Relaxed structures: P63/mmc Mg(0001) on P63/mmc GaS(0001)

4 cells of Mg(0001) on 3 of GaS(0001), with [2-1-10] along [1-100]; the film is strained by −1.4% and −1.4% in the plane and +0.8% along its normal. The learned potential PET-MAD placed the film on the substrate, for up to three pairs of terminations. DFT then relaxed up to 6 Å on each side of the interface, with the rest of the substrate held and the rest of the film rigid, and the same atoms of each slab alone.

The interface (Ga18Mg20S18), relaxed in r2SCAN+rVV10:
56
Lattice="0 6.198 0 -5.3676 -3.099 0 0 0 48" pbc="T T F"
S -1.789 -1.03 7.168
S -3.578 2.069 7.168
S 0 2.069 7.168
Ga -3.579 -2.063 8.249
Ga -1.789 1.036 8.249
Ga 0 4.135 8.249
Ga -5.366 1.032 10.694
Ga -1.787 1.032 10.694
Ga -3.576 4.131 10.694
S -1.789 -1.033 11.771
S -3.578 2.066 11.771
S 0 2.066 11.771
S -3.578 -2.066 14.922
S -1.789 1.033 14.922
S 0 4.132 14.922
Ga -1.789 -1.033 15.995
Ga -3.578 2.066 15.995
Ga 0 2.066 15.995
Ga -1.789 -1.033 18.433
Ga -3.578 2.066 18.433
Ga 0 2.066 18.433
S -3.578 -2.066 19.506
S -1.789 1.033 19.506
S 0 4.132 19.506
S -1.789 -1.033 22.657
S -3.578 2.066 22.657
S 0 2.066 22.657
Ga -3.579 -2.067 23.723
Ga -1.791 1.034 23.722
Ga 0 4.133 23.723
Ga -3.579 -2.063 26.151
Ga -1.786 1.032 26.15
Ga -0.001 4.129 26.152
S -5.366 -1.035 27.241
S -1.787 5.164 27.236
S -3.574 2.065 27.259
Mg -3.525 2.055 30.217
Mg -3.517 -1.043 30.497
Mg -0.841 0.502 30.508
Mg -0.841 3.607 30.498
Mg -4.418 0.5 33.105
Mg -1.744 2.047 33.102
Mg -4.418 3.59 33.103
Mg -1.737 5.145 33.149
Mg -3.52 -1.042 35.772
Mg -0.836 0.508 35.772
Mg -3.52 2.057 35.772
Mg -0.836 3.607 35.772
Mg -4.413 0.507 38.383
Mg -1.729 2.056 38.383
Mg -4.413 3.606 38.383
Mg -1.729 5.155 38.383
Mg -3.519 -1.043 41.017
Mg -0.835 0.506 41.017
Mg -3.519 2.056 41.017
Mg -0.835 3.605 41.017

The strained slab of P63/mmc Mg(0001) alone (Mg20), relaxed in r2SCAN+rVV10:
20
Lattice="0 6.198 0 -5.3676 -3.099 0 0 0 24" pbc="T T F"
Mg -3.525 -1.048 6.757
Mg -0.84 0.503 6.76
Mg -3.526 2.051 6.763
Mg -0.842 3.601 6.758
Mg -4.415 0.505 9.393
Mg -1.731 2.055 9.392
Mg -4.414 3.604 9.395
Mg -1.732 5.155 9.391
Mg -3.524 -1.051 11.997
Mg -0.841 0.499 11.997
Mg -3.524 2.048 11.997
Mg -0.841 3.598 11.997
Mg -4.417 0.498 14.609
Mg -1.734 2.047 14.609
Mg -4.417 3.597 14.609
Mg -1.734 5.146 14.609
Mg -3.524 -1.052 17.243
Mg -0.84 0.497 17.243
Mg -3.524 2.047 17.243
Mg -0.84 3.596 17.243
